Relaxed point defects in Ag2GaAlTe4 (I-4)

Each is one defect in a periodic cell, named by the atoms that it adds and removes. Nearby atoms may have rearranged, and its site needn't be the most stable one. Unless it was free, the lattice is the bulk crystal's, which may come from another functional.

Mg in place of one Al atom (Ag24Al11Ga12MgTe48, charge -1), relaxed in r2SCAN+rVV10:
96
Lattice="-9.5091 -9.5091 -6.0115 9.5091 -9.5091 -6.0115 6.3394 -6.3394 12.023" pbc="T T T"
Te 1.697 -17.437 -10.509
Ag -0.001 -15.847 -9.002
Te 1.584 -20.537 -7.566
Te -4.78 -14.136 -7.568
Te 1.568 -14.123 -7.508
Ag 3.176 -15.866 -6.057
Ga 0.071 -19.035 -6.024
Ga -0.073 -12.667 -6.025
Ga 6.318 -12.693 -6.001
Ag -3.177 -9.517 -6.017
Ag 3.147 -9.527 -5.978
Ag 9.502 -9.517 -6.003
Te 1.535 -17.5 -4.566
Te -1.533 -14.208 -4.571
Te 4.887 -20.626 -4.498
Te 4.856 -14.277 -4.509
Te -4.887 -11.099 -4.519
Te 1.438 -11.118 -4.506
Te 7.785 -11.102 -4.508
Te -1.465 -7.944 -4.51
Te 4.885 -7.942 -4.506
Ag 3.181 -19.041 -3.006
Mg -0.002 -15.853 -3.004
Al 6.314 -15.863 -3.001
Ag -3.184 -12.68 -3.005
Ag 3.195 -12.66 -2.993
Ag 9.489 -12.713 -3.039
Al -6.346 -9.528 -3.014
Al -0.008 -9.537 -3.007
Al 6.359 -9.499 -2.99
Ag 3.159 -6.384 -3.013
Ag -3.158 -6.337 -3.019
Te 4.751 -23.647 -1.493
Te 4.738 -17.302 -1.488
Te 7.903 -14.39 -1.514
Te 1.644 -14.313 -1.452
Te -1.578 -10.999 -1.492
Te 4.77 -10.955 -1.501
Te -4.734 -8.073 -1.542
Te 1.567 -8.071 -1.505
Te 7.946 -8.064 -1.499
Te -1.589 -4.645 -1.483
Ag 6.317 -19.018 -0.003
Ga 3.177 -15.776 0.009
Ga 9.504 -15.842 -0.008
Ag 6.345 -12.667 0.015
Ga -3.171 -9.536 -0.008
Ga 3.169 -9.512 0.007
Ag -0.009 -6.365 0.017
Ag 6.325 -6.327 -0.047
Ga 3.169 -3.178 -0.017
Ag 0.008 -12.688 0.052
Te 4.624 -20.608 1.519
Te 1.718 -17.418 1.484
Te 8.051 -17.439 1.493
Te -1.727 -14.299 1.506
Te 4.667 -14.25 1.549
Te 10.955 -14.259 1.515
Te 1.709 -11.073 1.544
Te 8.061 -11.082 1.498
Te -1.728 -7.941 1.517
Te 4.645 -7.923 1.49
Te 1.718 -4.778 1.493
Al 3.159 -18.994 2.99
Al 9.489 -19.026 3.015
Ag -0.001 -15.864 2.999
Ag 6.39 -15.831 3.008
Ag 12.639 -15.832 3.048
Al -3.161 -12.706 3
Al 3.168 -12.683 3.016
Al 9.503 -12.658 3.01
Ag -0.019 -9.504 3.032
Ag 6.319 -9.527 3.003
Al 3.189 -6.344 3.008
Te 11.066 -17.567 4.522
Te 4.753 -17.514 4.452
Te 1.574 -14.148 4.505
Te 7.949 -14.129 4.528
Te -1.602 -11.229 4.514
Te 4.737 -11.226 4.517
Te 11.09 -11.209 4.517
Te 1.592 -7.799 4.512
Te 4.759 -4.895 4.52
Te 7.86 -7.882 4.566
Ga -0.01 -12.689 6.014
Ga 6.329 -12.684 6.013
Ga 12.668 -12.674 6.016
Ag 3.161 -9.519 6.031
Ag 9.494 -9.525 6.046
Ga 6.322 -6.418 6.02
Ag 3.17 -3.185 6.013
Te 1.445 -11.103 7.528
Te 7.78 -11.124 7.549
Te 4.825 -7.925 7.579
Al 6.319 -9.521 9.027
Te 7.909 -8.053 10.514

Mg in place of one Al atom (Ag24Al11Ga12MgTe48, atomic moments summing to 0.7 μB), relaxed in r2SCAN+rVV10:
96
Lattice="-9.5091 -9.5091 -6.0115 9.5091 -9.5091 -6.0115 6.3394 -6.3394 12.023" pbc="T T T"
Te 1.69 -17.44 -10.505
Ag -0.004 -15.85 -9.002
Te 1.582 -20.537 -7.56
Te -4.782 -14.14 -7.559
Te 1.565 -14.131 -7.509
Ag 3.177 -15.868 -6.058
Ga 0.065 -19.037 -6.022
Ga -0.076 -12.667 -6.035
Ga 6.321 -12.687 -6
Ag -3.185 -9.519 -6.012
Ag 3.148 -9.528 -5.973
Ag 9.498 -9.515 -6.002
Te 1.532 -17.494 -4.569
Te -1.538 -14.21 -4.577
Te 4.879 -20.631 -4.495
Te 4.855 -14.28 -4.515
Te -4.886 -11.103 -4.511
Te 1.438 -11.125 -4.506
Te 7.791 -11.102 -4.504
Te -1.475 -7.94 -4.511
Te 4.882 -7.934 -4.509
Ag 3.171 -19.041 -3.017
Mg -0.006 -15.851 -3.002
Al 6.316 -15.864 -3.004
Ag -3.177 -12.682 -3.009
Ag 3.197 -12.668 -2.997
Ag 9.488 -12.713 -3.031
Al -6.351 -9.527 -3.01
Al -0.013 -9.537 -3.013
Al 6.358 -9.497 -2.997
Ag 3.156 -6.379 -3.016
Ag -3.163 -6.336 -3.013
Te 4.75 -23.653 -1.5
Te 4.737 -17.312 -1.499
Te 7.899 -14.388 -1.512
Te -1.581 -11.002 -1.493
Te 4.773 -10.963 -1.51
Te -4.736 -8.071 -1.535
Te 1.565 -8.065 -1.511
Te 7.943 -8.057 -1.495
Te -1.59 -4.649 -1.482
Te 1.64 -14.305 -1.447
Ag 6.315 -19.021 -0.009
Ga 3.181 -15.786 -0.003
Ga 9.497 -15.842 -0.007
Ag 6.343 -12.667 0.014
Ga -3.178 -9.538 -0.001
Ga 3.167 -9.519 -0.006
Ag -0.011 -6.367 0.018
Ag 6.318 -6.33 -0.048
Ga 3.158 -3.176 -0.008
Ag 0.002 -12.684 0.052
Te 4.628 -20.609 1.516
Te 1.71 -17.416 1.475
Te 8.044 -17.445 1.491
Te -1.723 -14.299 1.507
Te 4.666 -14.254 1.543
Te 10.956 -14.258 1.509
Te 1.703 -11.072 1.537
Te 8.052 -11.078 1.5
Te -1.724 -7.945 1.515
Te 4.645 -7.928 1.488
Te 1.709 -4.779 1.498
Al 3.156 -19.001 2.984
Al 9.49 -19.026 3.015
Ag 0.002 -15.863 3.001
Ag 6.392 -15.835 3.005
Ag 12.632 -15.832 3.047
Al -3.161 -12.703 3.004
Al 3.159 -12.689 3.013
Al 9.501 -12.662 3.005
Ag -0.018 -9.504 3.031
Ag 6.32 -9.519 3.007
Al 3.185 -6.345 3.009
Te 4.742 -17.509 4.45
Te 11.064 -17.563 4.526
Te 1.569 -14.149 4.51
Te 7.949 -14.137 4.526
Te -1.599 -11.227 4.514
Te 4.731 -11.221 4.511
Te 11.089 -11.206 4.514
Te 1.589 -7.801 4.512
Te 4.764 -4.893 4.517
Te 7.857 -7.881 4.577
Ga -0.018 -12.688 6.021
Ga 6.324 -12.689 6.003
Ga 12.676 -12.674 6.007
Ag 3.157 -9.516 6.03
Ag 9.493 -9.529 6.041
Ga 6.311 -6.412 6.033
Ag 3.172 -3.187 6.007
Te 1.447 -11.103 7.529
Te 7.78 -11.122 7.54
Te 4.816 -7.928 7.581
Al 6.318 -9.519 9.032
Te 7.91 -8.048 10.517

Sb in place of one Te atom (Ag24Al12Ga12SbTe47, charge -1), relaxed in r2SCAN+rVV10:
96
Lattice="-9.5091 -9.5091 -6.0115 9.5091 -9.5091 -6.0115 6.3394 -6.3394 12.023" pbc="T T T"
Ag 0.002 -19.013 -12.016
Te 1.712 -17.431 -10.505
Ag -0.004 -15.861 -8.992
Te 1.559 -20.471 -7.524
Te -4.743 -14.144 -7.516
Te 1.597 -14.139 -7.523
Ag 3.155 -22.164 -6.021
Ag -3.138 -15.852 -6.013
Ag 3.138 -15.869 -5.991
Ga -6.334 -12.682 -6.019
Ga -0.003 -12.698 -6.012
Ga 6.344 -12.676 -6.001
Ag -3.163 -9.514 -6.01
Ag 3.164 -9.511 -6.013
Ga 0.094 -18.916 -5.926
Te 4.884 -20.608 -4.497
Sb 1.586 -17.426 -4.472
Te -1.464 -14.253 -4.487
Te 4.874 -14.267 -4.526
Te -4.88 -11.092 -4.511
Te 1.467 -11.105 -4.508
Te 7.801 -11.084 -4.499
Te -1.45 -7.92 -4.515
Te 4.869 -7.941 -4.499
Al 0.057 -15.892 -3.06
Ag 3.162 -19.02 -3.015
Al 6.322 -15.849 -3.004
Ag -3.174 -12.671 -3.003
Ag 3.162 -12.704 -3
Ag 9.508 -12.677 -3.008
Al -6.35 -9.529 -2.989
Al 0.005 -9.515 -3.016
Al 6.342 -9.501 -2.991
Ag -3.162 -6.338 -3.011
Ag 3.174 -6.338 -3.007
Te 4.758 -23.639 -1.503
Te -1.578 -17.286 -1.514
Te 4.77 -17.322 -1.49
Te 1.56 -14.377 -1.487
Te 7.916 -14.383 -1.52
Te -1.578 -10.967 -1.505
Te 4.751 -10.985 -1.514
Te 7.927 -8.075 -1.504
Te -4.753 -8.042 -1.527
Te 1.58 -8.047 -1.512
Te -1.58 -4.628 -1.505
Ag -0.001 -19.01 -0.018
Ag 6.35 -19.025 0.022
Ga 3.165 -15.838 -0.025
Ga 9.508 -15.829 -0.007
Ag -0.005 -12.668 0.022
Ag 6.34 -12.682 0.007
Ga -3.187 -9.509 -0.013
Ga 3.184 -9.504 -0.01
Ag -0.007 -6.345 0.009
Te 4.633 -20.617 1.511
Te 1.715 -17.435 1.497
Te 8.06 -17.419 1.503
Te -1.707 -14.279 1.507
Te 4.63 -14.27 1.506
Te 10.97 -14.251 1.51
Te 1.716 -11.077 1.512
Te 8.059 -11.09 1.474
Te -1.722 -7.929 1.508
Te 4.648 -7.925 1.504
Te 1.71 -4.757 1.503
Al 3.173 -19.019 2.999
Al 9.5 -19.013 3.006
Ag 0.009 -15.853 3.006
Ag 6.344 -15.844 3.007
Ag 12.67 -15.84 3.016
Al -3.162 -12.684 2.996
Al 3.179 -12.676 2.999
Al 9.494 -12.648 2.991
Ag -0.004 -9.502 3.012
Ag 6.373 -9.509 3
Al 3.18 -6.341 2.999
Te 4.759 -17.56 4.499
Te 11.091 -17.564 4.508
Te 1.595 -14.135 4.505
Te 7.934 -14.138 4.498
Te -1.588 -11.219 4.506
Te 4.758 -11.209 4.495
Te 11.102 -11.221 4.502
Te 1.591 -7.794 4.51
Te 4.744 -4.87 4.508
Ga -0.002 -12.682 6.014
Ga 6.347 -12.675 5.994
Ga 12.659 -12.684 6.017
Ag 3.174 -9.509 6.017
Ga 6.34 -6.35 5.994
Te 1.461 -11.092 7.521
Te 7.808 -11.093 7.511
Te 4.87 -7.916 7.529
Al 6.339 -9.511 9.009
Te 7.92 -8.049 10.513

Sb in place of one Te atom (Ag24Al12Ga12SbTe47, atomic moments summing to 0.6 μB), relaxed in r2SCAN+rVV10:
96
Lattice="-9.5091 -9.5091 -6.0115 9.5091 -9.5091 -6.0115 6.3394 -6.3394 12.023" pbc="T T T"
Te 1.699 -17.426 -10.502
Ag -0.023 -15.857 -9.001
Te 1.563 -20.48 -7.523
Te 1.573 -14.18 -7.476
Te -4.752 -14.145 -7.514
Ag 3.157 -22.171 -6.017
Ag 3.21 -15.89 -5.995
Ga -0.02 -12.697 -5.98
Ga 6.35 -12.656 -6.023
Ag -3.167 -9.516 -6.01
Ag 3.165 -9.509 -5.999
Ga 0.061 -18.966 -5.947
Te 4.896 -20.611 -4.517
Sb 1.54 -17.408 -4.478
Te -1.483 -14.267 -4.481
Te 4.887 -14.244 -4.513
Te -4.878 -11.098 -4.512
Te 1.464 -11.102 -4.501
Te 7.805 -11.082 -4.502
Te -1.458 -7.925 -4.511
Te 4.874 -7.908 -4.517
Ag 3.213 -19.006 -3.022
Al 0.01 -15.854 -2.996
Al 6.347 -15.833 -3.02
Ag -3.179 -12.67 -2.995
Ag 3.167 -12.689 -2.997
Ag 9.502 -12.681 -3.009
Al -6.359 -9.535 -3.007
Al 0.005 -9.51 -3.01
Al 6.347 -9.488 -3.001
Ag -3.161 -6.335 -3.01
Ag 3.172 -6.34 -3.003
Te 4.754 -23.638 -1.507
Te -1.597 -17.302 -1.496
Te 4.749 -17.273 -1.502
Te 1.557 -14.351 -1.479
Te 7.917 -14.383 -1.503
Te -1.573 -10.973 -1.506
Te 4.753 -10.964 -1.516
Te -4.746 -8.066 -1.534
Te 7.924 -8.058 -1.488
Te 1.582 -8.048 -1.509
Te -1.577 -4.623 -1.51
Ag 6.34 -25.347 0.004
Ga 3.168 -22.163 -0.014
Ag 6.315 -19.004 -0.007
Ga 3.142 -15.814 0.003
Ga 9.503 -15.85 0.003
Ag -0.014 -12.659 0.038
Ag 6.325 -12.678 -0.001
Ga -3.153 -9.506 -0.009
Ga 3.173 -9.505 0
Ag 0.003 -6.336 0
Ag 6.341 -6.344 0.006
Ga 3.167 -3.169 -0.008
Te 4.634 -20.595 1.512
Te 1.706 -17.432 1.506
Te 8.03 -17.441 1.515
Te -1.708 -14.275 1.514
Te 4.632 -14.261 1.517
Te 10.965 -14.258 1.508
Te 1.707 -11.077 1.52
Te 8.039 -11.085 1.483
Te -1.702 -7.921 1.505
Te 4.635 -7.927 1.516
Te 1.707 -4.753 1.505
Al 3.165 -19.016 3.009
Al 9.493 -19.04 3.021
Ag 0.004 -15.848 3.014
Ag 6.336 -15.845 3.016
Ag 12.671 -15.84 3.013
Al -3.159 -12.684 3.006
Al 3.164 -12.675 3.009
Al 9.479 -12.667 2.979
Ag -0.006 -9.503 3.019
Ag 6.35 -9.514 3.006
Al 3.168 -6.339 3.006
Te 4.762 -17.569 4.508
Te 11.077 -17.553 4.5
Te 1.585 -14.138 4.513
Te 7.933 -14.137 4.513
Te -1.596 -11.21 4.512
Te 4.746 -11.21 4.502
Te 11.082 -11.184 4.463
Te 1.587 -7.8 4.515
Te 4.743 -4.871 4.509
Ga -0.011 -12.682 6.016
Ga 6.336 -12.672 6.002
Ag 3.163 -9.514 6.024
Ag 9.503 -9.504 6.013
Ga 6.324 -6.337 6.016
Te 1.454 -11.1 7.526
Te 7.808 -11.101 7.516
Te 4.864 -7.92 7.528
Al 6.346 -9.504 9.007
Te 7.918 -8.043 10.514

Pd in place of one Ag atom (Ag23Al12Ga12PdTe48, charge +1), relaxed in r2SCAN+rVV10:
96
Lattice="-9.5091 -9.5091 -6.0115 9.5091 -9.5091 -6.0115 6.3394 -6.3394 12.023" pbc="T T T"
Ag 0.053 -18.973 -11.946
Te 1.688 -17.402 -10.35
Pd 0.011 -15.844 -9.018
Te 1.57 -14.167 -7.685
Te 1.607 -20.525 -7.507
Te -4.763 -14.133 -7.488
Ga 0.032 -18.991 -6.076
Ag 3.114 -15.8 -6.07
Ga -0.008 -12.712 -6.084
Ga 6.34 -12.699 -6.032
Ag -3.163 -9.481 -5.986
Te -1.461 -14.287 -4.551
Te 1.471 -11.133 -4.551
Te 4.89 -20.602 -4.487
Te 1.473 -17.415 -4.531
Te 4.853 -14.283 -4.532
Te -4.859 -11.089 -4.498
Te 7.8 -11.107 -4.523
Te -1.443 -7.911 -4.496
Te 4.845 -7.927 -4.511
Ag 3.164 -19.003 -3.021
Al 0.001 -15.851 -3.014
Al 6.323 -15.869 -2.998
Ag -3.141 -12.697 -3.019
Ag 3.177 -12.678 -3.019
Ag 9.507 -12.688 -3.012
Al -6.297 -9.546 -2.951
Al 0.006 -9.54 -3.032
Al 6.301 -9.544 -3.048
Ag -3.17 -6.357 -2.986
Ag 3.17 -6.334 -2.99
Te 7.963 -8.021 -1.673
Te 4.782 -23.651 -1.455
Te -1.58 -17.319 -1.512
Te 4.741 -17.334 -1.469
Te 1.588 -14.385 -1.519
Te 7.896 -14.37 -1.507
Te -1.572 -10.986 -1.513
Te 4.77 -10.997 -1.491
Te 1.583 -8.069 -1.526
Te -4.744 -8.049 -1.466
Te -1.569 -4.644 -1.506
Ag 6.389 -6.389 -0.073
Ga -3.152 -15.848 0.007
Ga 3.157 -15.839 0.015
Ga 9.522 -15.828 -0.029
Ag -6.309 -12.706 0.033
Ag 0.015 -12.682 0.007
Ga -3.138 -9.523 0.018
Ga 3.162 -9.522 -0.011
Ag 0.005 -6.363 0.003
Ga 3.16 -3.167 0.037
Ga 3.202 -22.195 0.066
Ag 6.286 -19.065 0.067
Ag 6.345 -12.679 0.057
Te 1.693 -17.439 1.509
Te 8.049 -17.418 1.473
Te -1.692 -14.262 1.517
Te 4.608 -14.259 1.536
Te 10.98 -14.269 1.523
Te 1.697 -11.086 1.526
Te 8.075 -11.048 1.485
Te -1.692 -7.933 1.534
Te 4.663 -7.932 1.459
Te 1.706 -4.773 1.516
Te 4.662 -20.632 1.685
Al 9.55 -18.979 2.952
Ag 0.007 -15.848 3.021
Ag 6.365 -15.824 2.997
Ag 12.697 -15.829 3.041
Al -3.16 -12.685 3.022
Al 3.145 -12.671 3.041
Al 9.546 -12.64 3.004
Ag 6.341 -9.512 2.993
Al 3.207 -6.343 2.994
Al 3.141 -18.971 3.063
Ag -0.005 -9.522 3.051
Te 11.086 -17.551 4.515
Te 4.763 -17.511 4.508
Te 7.932 -14.092 4.489
Te 4.762 -11.208 4.502
Te 11.143 -11.198 4.535
Te 1.614 -7.799 4.502
Te 4.779 -4.878 4.5
Te 1.552 -14.141 4.553
Te -1.609 -11.212 4.551
Ag 9.477 -15.834 5.987
Ga 6.353 -12.65 6.025
Ag 3.204 -9.497 6.012
Ag 9.508 -9.515 6.005
Ga -0.023 -12.66 6.078
Te 1.503 -11.087 7.517
Te 7.813 -11.07 7.547
Te 4.884 -7.904 7.539
Al 6.344 -9.482 9.043
Te 7.934 -8.016 10.561

Pd in place of one Ag atom (Ag23Al12Ga12PdTe48, charge -1), relaxed in r2SCAN+rVV10:
96
Lattice="-9.5091 -9.5091 -6.0115 9.5091 -9.5091 -6.0115 6.3394 -6.3394 12.023" pbc="T T T"
Te 1.616 -17.355 -10.436
Pd -0.015 -15.842 -9.009
Te -1.525 -17.467 -7.588
Te 1.522 -14.238 -7.587
Te 1.579 -20.458 -7.51
Te -4.734 -14.141 -7.513
Ag -3.142 -15.869 -6.017
Ag 3.169 -15.821 -6.029
Ga -6.325 -12.68 -6.019
Ga 0.055 -12.717 -6.046
Ga 6.338 -12.661 -6.011
Ag -9.469 -9.492 -5.977
Ag -3.155 -9.532 -6.012
Ag 3.188 -9.505 -5.992
Te 4.875 -20.604 -4.504
Te 1.459 -17.429 -4.519
Te -1.457 -14.251 -4.508
Te 4.883 -14.26 -4.506
Te -4.892 -11.081 -4.499
Te 1.471 -11.096 -4.501
Te 7.799 -11.083 -4.504
Te -1.461 -7.924 -4.504
Te 4.9 -7.913 -4.506
Ag 3.161 -19.009 -3.016
Al 0.002 -15.847 -3.024
Al 6.34 -15.847 -3.008
Ag -3.174 -12.674 -3.014
Ag 3.184 -12.67 -2.996
Ag 9.508 -12.667 -2.999
Al -6.384 -9.471 -3.033
Al 0.011 -9.512 -3.012
Al 6.375 -9.466 -2.98
Ag -3.174 -6.335 -3.005
Ag 3.186 -6.339 -3.003
Te 4.758 -23.648 -1.491
Te -1.581 -17.309 -1.511
Te 4.763 -17.315 -1.509
Te 1.587 -14.39 -1.513
Te 7.929 -14.393 -1.505
Te -1.576 -10.971 -1.509
Te 4.774 -10.956 -1.504
Te -4.763 -8.05 -1.512
Te 1.584 -8.044 -1.505
Te -1.582 -4.628 -1.5
Ga 3.207 -22.138 0.028
Ag 6.322 -19.043 0.017
Ga 3.172 -15.854 -0.005
Ga 9.505 -15.857 0.017
Ag 0.002 -12.686 0.004
Ag 6.34 -12.684 0.005
Ag 12.666 -12.669 -0.005
Ga -3.178 -9.51 -0.013
Ga 3.175 -9.51 -0.002
Ga 9.458 -9.47 -0.032
Ag -0.001 -6.34 0.01
Te 1.721 -17.445 1.508
Te 8.044 -17.45 1.511
Te -1.714 -14.268 1.508
Te 4.639 -14.273 1.51
Te 10.973 -14.262 1.513
Te 1.707 -11.093 1.51
Te 8.043 -11.093 1.508
Te -1.709 -7.933 1.508
Te 4.634 -7.922 1.508
Te 1.708 -4.748 1.509
Te 4.723 -20.669 1.574
Al 3.212 -19.053 2.977
Al 9.472 -19.064 3.034
Ag 0.004 -15.855 3.001
Ag 6.347 -15.859 3.016
Ag 12.675 -15.843 3.03
Al -3.177 -12.683 3.016
Al 3.166 -12.691 3.005
Al 9.505 -12.673 3.005
Ag -0.006 -9.517 3.02
Ag 6.334 -9.513 3.012
Al 3.165 -6.343 3.004
Te 4.766 -17.581 4.506
Te 11.074 -17.568 4.499
Te 1.594 -14.154 4.508
Te 7.935 -14.147 4.511
Te -1.587 -11.229 4.507
Te 4.742 -11.221 4.509
Te 11.094 -11.219 4.495
Te 1.588 -7.803 4.515
Te 4.745 -4.874 4.499
Ga -0.037 -12.734 6.036
Ga 6.343 -12.682 6.006
Ag 3.156 -9.521 6.036
Ag 9.512 -9.513 6.011
Ga 6.335 -6.339 6.003
Te 1.437 -11.109 7.517
Te 7.803 -11.098 7.522
Te 4.872 -7.918 7.523
Al 6.339 -9.508 9.018
Te 7.921 -8.047 10.519

Pd in place of one Ag atom (Ag23Al12Ga12PdTe48, atomic moments summing to 0.7 μB), relaxed in r2SCAN+rVV10:
96
Lattice="-9.5091 -9.5091 -6.0115 9.5091 -9.5091 -6.0115 6.3394 -6.3394 12.023" pbc="T T T"
Ag 0.031 -18.989 -11.957
Te 1.675 -17.397 -10.394
Pd 0.007 -15.845 -9.011
Te 1.553 -14.172 -7.631
Te 1.597 -20.498 -7.514
Te -4.754 -14.136 -7.505
Ga 0.002 -18.988 -6.065
Ag -3.13 -15.879 -6.055
Ga 0.004 -12.702 -6.061
Ag 3.129 -15.812 -6.049
Ga 6.338 -12.684 -6.019
Ag -3.165 -9.498 -5.993
Te 4.881 -20.602 -4.494
Te 1.47 -17.43 -4.522
Te -1.459 -14.271 -4.525
Te 4.861 -14.272 -4.519
Te -4.865 -11.098 -4.502
Te 1.465 -11.116 -4.529
Te 7.794 -11.102 -4.505
Te -1.455 -7.912 -4.498
Te 4.868 -7.924 -4.505
Ag 3.164 -19.01 -3.01
Al 0.002 -15.855 -3.021
Al 6.324 -15.862 -3.003
Ag -3.154 -12.691 -3.008
Ag 3.167 -12.681 -3.008
Ag 9.509 -12.685 -3.007
Al -6.322 -9.527 -2.99
Al 0.002 -9.524 -3.021
Al 6.321 -9.522 -3.016
Ag -3.171 -6.343 -2.991
Ag 3.171 -6.34 -2.995
Te 7.961 -8.013 -1.625
Te 4.775 -23.646 -1.468
Te -1.58 -17.313 -1.51
Te 4.752 -17.33 -1.482
Te 1.579 -14.39 -1.514
Te 7.908 -14.382 -1.513
Te -1.58 -10.974 -1.506
Te 4.759 -10.984 -1.497
Te -4.757 -8.052 -1.488
Te 1.578 -8.058 -1.514
Te -1.575 -4.636 -1.501
Ga -3.162 -15.849 0.001
Ga 3.166 -15.844 0.001
Ga 9.513 -15.838 -0.015
Ag 0.005 -12.68 0.008
Ag 6.345 -12.678 0.023
Ga -3.163 -9.511 0.008
Ga 3.167 -9.514 -0.003
Ag -0.002 -6.352 0.011
Ga 3.168 -3.17 0.009
Ga 3.203 -22.176 0.054
Ag 6.311 -19.055 0.058
Te 1.702 -17.43 1.511
Te 8.052 -17.421 1.496
Te -1.705 -14.261 1.513
Te 4.622 -14.259 1.521
Te 10.975 -14.27 1.517
Te 1.7 -11.086 1.518
Te 8.066 -11.07 1.49
Te -1.701 -7.935 1.527
Te 4.653 -7.927 1.482
Te 1.709 -4.764 1.51
Te 4.674 -20.639 1.634
Al 3.161 -18.997 3.026
Al 9.522 -19.002 2.991
Ag -0.002 -15.841 3.021
Ag 6.35 -15.831 3.009
Ag 12.692 -15.832 3.035
Al -3.167 -12.678 3.021
Al 3.153 -12.676 3.024
Al 9.533 -12.653 3.006
Ag -0.008 -9.521 3.037
Ag 6.345 -9.512 2.999
Al 3.187 -6.347 2.998
Te 11.088 -17.55 4.512
Te 4.752 -17.531 4.507
Te 1.57 -14.139 4.539
Te 7.934 -14.113 4.5
Te -1.597 -11.221 4.538
Te 4.756 -11.212 4.5
Te 11.122 -11.206 4.53
Te 1.6 -7.803 4.507
Te 4.76 -4.88 4.504
Ag 9.5 -15.84 6.011
Ga 6.344 -12.664 6.014
Ag 3.182 -9.506 6.022
Ag 9.511 -9.509 6.015
Ag 3.18 -3.179 6.027
Ga -0.023 -12.685 6.069
Te 1.478 -11.088 7.524
Te 7.807 -11.084 7.535
Te 4.877 -7.911 7.53
Al 6.341 -9.495 9.031
Te 7.922 -8.028 10.542

One Ag vacancy (Ag15Al8Ga8Te32), relaxed in r2SCAN+rVV10:
63
Lattice="-12.6788 0 0 0 -12.6788 0 19.0182 19.0182 12.023" pbc="T T T"
Ga -9.527 -3.169 0
Ga -3.151 -3.171 0
Ga -9.535 -9.551 0.056
Ga -3.144 -9.467 0.056
Ag -0.083 -6.438 0.1
Ag 0.083 0.098 0.1
Te -8.037 -7.918 1.505
Te -4.616 -4.761 1.509
Te 1.699 -4.777 1.497
Te -8.063 -1.578 1.509
Te -1.699 -1.563 1.497
Te -4.642 1.579 1.505
Te -1.628 -8.088 1.685
Te 1.628 1.749 1.685
Al -3.127 -6.375 2.975
Al 3.134 -6.382 3.037
Ag -6.339 -3.17 3.006
Ag 0 -3.17 2.992
Al -3.134 0.043 3.037
Al 3.127 0.035 2.975
Ag -6.339 3.17 3.02
Te -1.421 1.542 4.326
Te 1.421 4.798 4.326
Te -1.591 -4.867 4.507
Te 4.748 -4.893 4.502
Te 1.591 -1.472 4.507
Te -4.748 -1.446 4.502
Te 4.732 1.471 4.515
Te -4.732 4.869 4.515
Ag -3.071 3.086 5.911
Ag 3.071 3.253 5.911
Ga -0.042 0.026 5.956
Ga 6.341 0.018 6.012
Ga 0.042 6.314 5.956
Ga 6.338 6.321 6.012
Ag 3.18 9.509 6.017
Ag 9.499 9.509 6.017
Te 1.462 1.586 7.485
Te 7.833 1.611 7.496
Te 4.845 4.728 7.496
Te 11.217 4.753 7.485
Te 1.466 7.913 7.513
Te 7.794 7.918 7.527
Te 4.885 11.1 7.527
Te 11.212 11.105 7.513
Al 6.339 3.17 9.017
Al 12.679 3.17 8.99
Ag 3.19 6.347 9.026
Ag 9.517 6.32 9.009
Al 6.339 9.509 9.044
Al 12.679 9.509 9.017
Ag 3.162 12.699 9.009
Ag 9.489 12.671 9.026
Te 14.27 4.624 10.508
Te 7.898 4.664 10.539
Te 4.756 8.047 10.549
Te 11.082 8.043 10.521
Te 7.923 10.971 10.549
Te 14.275 10.975 10.521
Te 4.781 14.354 10.539
Te 11.088 14.394 10.508
Ag 12.679 12.689 12.017
Ag 12.679 19.008 12.017
